Relaxed point defects in BaIn2O4 (Pnma)

Each is one defect in a periodic cell, named by the atoms that it adds and removes. Nearby atoms may have rearranged, and its site needn't be the most stable one. Unless it was free, the lattice is the bulk crystal's, which may come from another functional.

Sn in place of one In atom (Ba12In23O48Sn, charge +1), relaxed in r2SCAN+rVV10:
84
Lattice="0 -9.9567 0 -10.1164 0 0 0 0 -11.7143" pbc="T T T"
O -3.975 -9.128 -11.476
O -3.93 -5.826 -11.533
O -3.931 -2.472 -11.533
O -0.684 -9.127 -10.827
O -0.709 -5.808 -10.841
O -0.708 -2.49 -10.841
Sn -5.857 -9.127 -10.494
In -5.864 -5.8 -10.458
In -5.865 -2.497 -10.459
In -9.38 -7.459 -10.441
In -9.393 -4.15 -10.438
In -9.381 -0.838 -10.442
O -7.919 -9.129 -9.953
Ba -2.572 -4.15 -9.952
Ba -2.548 -7.463 -9.93
O -8.005 -5.813 -9.922
O -8.006 -2.484 -9.923
Ba -2.546 -0.833 -9.93
O -5.3 -7.556 -9.211
O -5.266 -4.149 -9.163
O -5.301 -0.741 -9.212
O -0.184 -7.475 -8.416
O -0.209 -4.149 -8.416
O -0.184 -0.824 -8.416
O -2.958 -9.128 -7.665
O -2.966 -5.821 -7.679
O -2.966 -2.477 -7.679
Ba -7.637 -7.469 -7.606
Ba -7.634 -4.148 -7.626
Ba -7.637 -0.832 -7.606
In -0.795 -9.129 -7.106
In -4.327 -7.477 -7.126
In -0.797 -5.807 -7.112
In -4.328 -4.15 -7.141
In -0.797 -2.49 -7.111
In -4.326 -0.82 -7.126
O -5.76 -5.823 -6.756
O -5.758 -2.475 -6.755
O -5.762 -9.129 -6.736
O -8.961 -9.129 -6.022
O -8.96 -5.805 -6.026
O -8.961 -2.493 -6.025
O -1.167 -7.465 -5.695
O -1.174 -4.15 -5.692
O -1.168 -0.833 -5.693
O -4.338 -7.469 -4.972
O -4.346 -4.15 -4.988
O -4.337 -0.829 -4.972
In -5.77 -9.128 -4.579
In -9.326 -7.465 -4.61
In -5.779 -5.809 -4.587
In -9.324 -4.15 -4.606
In -5.779 -2.489 -4.587
In -9.326 -0.833 -4.609
Ba -2.476 -9.126 -4.074
O -7.155 -7.469 -4.079
Ba -2.483 -5.808 -4.076
O -7.156 -4.15 -4.07
Ba -2.483 -2.491 -4.076
O -7.155 -0.829 -4.077
O -9.919 -9.128 -3.306
O -9.912 -5.81 -3.3
O -9.912 -2.489 -3.3
O -4.845 -9.128 -2.529
O -4.862 -5.815 -2.543
O -4.862 -2.485 -2.542
Ba -7.562 -9.124 -1.841
O -2.104 -7.478 -1.755
Ba -7.542 -5.812 -1.789
O -2.109 -4.149 -1.77
Ba -7.542 -2.489 -1.787
O -2.103 -0.82 -1.757
In -0.706 -9.128 -1.274
In -4.255 -7.463 -1.255
In -0.715 -5.806 -1.278
In -0.714 -2.491 -1.278
In -4.255 -0.835 -1.256
In -4.27 -4.151 -1.248
O -9.387 -7.469 -0.876
O -9.388 -4.15 -0.878
O -9.385 -0.827 -0.878
O -6.229 -4.15 -0.173
O -6.231 -7.542 -0.13
O -6.231 -0.755 -0.13
